Relaxed surfaces of CAl2In2 (R-3m)

Miller indices refer to the conventional cell with roughly a = 3.2 Å, c = 28.6 Å. A slab's termination, or an adsorbate's site, needn't be the most stable one. Unless it was free, the lattice is the bulk crystal's, which may come from another functional.

A (0001) slab (2 Al, 1 C and 2 In atoms), relaxed in RPBE:
5
Lattice="3.2622 0 0 -1.6311 2.8251 0 0 0 21.2348" pbc="T T F"
In 0 0 6.987
Al 1.631 0.942 9.577
C 0 1.883 10.617
Al 0 0 11.657
In 1.631 0.942 14.248

A (0001) slab with O added as an adsorbate (8 Al, 4 C, 8 In and 1 O atoms), relaxed in RPBE with the first 12 atoms held:
21
Lattice="6.5243 0 0 -3.2622 5.6502 0 0 0 21.2348" pbc="T T F"
In 0 0 5.737
In 3.262 0 5.737
In -1.631 2.825 5.737
In 1.631 2.825 5.737
Al 1.631 0.942 8.327
Al 4.893 0.942 8.327
Al 0 3.767 8.327
Al 3.262 3.767 8.327
C 0 1.883 9.367
C 3.262 1.883 9.367
C -1.631 4.709 9.367
C 1.631 4.709 9.367
Al 3.292 0.017 10.415
Al 6.494 0.018 10.414
Al 1.631 2.825 10.378
Al 4.893 2.79 10.414
In 4.881 0.935 12.886
In 1.618 1.005 12.977
In 0.048 3.724 12.977
In 3.18 3.72 12.976
O -1.651 4.697 13.926

A (0001) slab with O added as an adsorbate (8 Al, 4 C, 8 In and 1 O atoms), relaxed in RPBE with the first 12 atoms held:
21
Lattice="6.5243 0 0 -3.2622 5.6502 0 0 0 21.2348" pbc="T T F"
In 0 0 5.737
In 3.262 0 5.737
In -1.631 2.825 5.737
In 1.631 2.825 5.737
Al 1.631 0.942 8.327
Al 4.893 0.942 8.327
Al 0 3.767 8.327
Al 3.262 3.767 8.327
C 0 1.883 9.367
C 3.262 1.883 9.367
C -1.631 4.709 9.367
C 1.631 4.709 9.367
Al 0 0 10.389
Al -1.622 2.831 10.412
Al 1.622 2.831 10.412
Al 0 5.639 10.412
In 1.67 0.964 12.93
In 4.854 0.964 12.93
In 3.262 3.722 12.93
In 0 3.767 12.959
O 0 0 14

A (0001) slab with O added as an adsorbate (8 Al, 4 C, 8 In and 1 O atoms), relaxed in RPBE with the first 12 atoms held:
21
Lattice="6.5243 0 0 -3.2622 5.6502 0 0 0 21.2348" pbc="T T F"
In 0 0 5.737
In 3.262 0 5.737
In -1.631 2.825 5.737
In 1.631 2.825 5.737
Al 1.631 0.942 8.327
Al 4.893 0.942 8.327
Al 0 3.767 8.327
Al 3.262 3.767 8.327
C 0 1.883 9.367
C 3.262 1.883 9.367
C -1.631 4.709 9.367
C 1.631 4.709 9.367
Al 0 0 10.378
Al -1.619 2.831 10.394
Al 1.62 2.833 10.394
Al -0.001 5.637 10.394
In 0 0 13.13
In -1.563 2.89 13.22
In 1.541 2.852 13.22
In 0.022 5.559 13.22
O 3.262 1.883 14.131

A (0001) slab (8 Al, 4 C and 8 In atoms), relaxed in RPBE with the first 12 atoms held:
20
Lattice="6.5243 0 0 -3.2622 5.6502 0 0 0 21.2348" pbc="T T F"
In 0 0 5.737
In 3.262 0 5.737
In -1.631 2.825 5.737
In 1.631 2.825 5.737
Al 1.631 0.942 8.327
Al 4.893 0.942 8.327
Al 0 3.767 8.327
Al 3.262 3.767 8.327
C 0 1.883 9.367
C 3.262 1.883 9.367
C -1.631 4.709 9.367
C 1.631 4.709 9.367
Al 0 0 10.39
Al 3.262 0 10.39
Al -1.631 2.825 10.39
Al 1.631 2.825 10.39
In 0 0 13.232
In -1.634 2.831 13.232
In 1.627 2.82 13.232
In 0.007 5.65 13.232
